Relaxed point defects in Mg3Pd (P63cm)

Each is one defect in a periodic cell, named by the atoms that it adds and removes. Nearby atoms may have rearranged, and its site needn't be the most stable one. Unless it was free, the lattice is the bulk crystal's, which may come from another functional.

One interstitial H atom (HMg18Pd6), relaxed in r2SCAN with the lattice free:
25
Lattice="7.9288 0.008 -0.011 3.9575 -6.8677 -0.0231 0.0115 -0.0213 -8.4934" pbc="T T T"
Pd 9.313 -6.835 -7.981
Pd 5.294 -4.596 -7.967
Pd 1.311 -2.243 -7.96
Mg 7.946 -4.56 -7.566
Mg 3.987 -2.271 -7.603
Mg 6.849 -1.881 -6.561
Mg 6.205 -6.87 -6.537
Mg 2.891 -4.925 -6.526
Mg 8.904 -6.782 -5.199
Mg 5.501 -4.315 -5.183
Mg 1.516 -2.58 -5.168
H 5.468 -2.188 -5.016
Mg 3.988 -6.847 -4.349
Pd 6.585 -6.809 -3.737
Pd 2.68 -4.614 -3.734
Pd 6.607 -2.226 -3.743
Mg 7.949 -4.53 -3.242
Mg 3.941 -2.26 -3.25
Mg 9.697 -6.832 -2.275
Mg 5.064 -4.93 -2.265
Mg 1.091 -1.854 -2.261
Mg 6.963 -6.82 -0.959
Mg 6.444 -2.557 -0.954
Mg 2.454 -4.244 -0.947
Mg 3.974 -6.819 -0.088
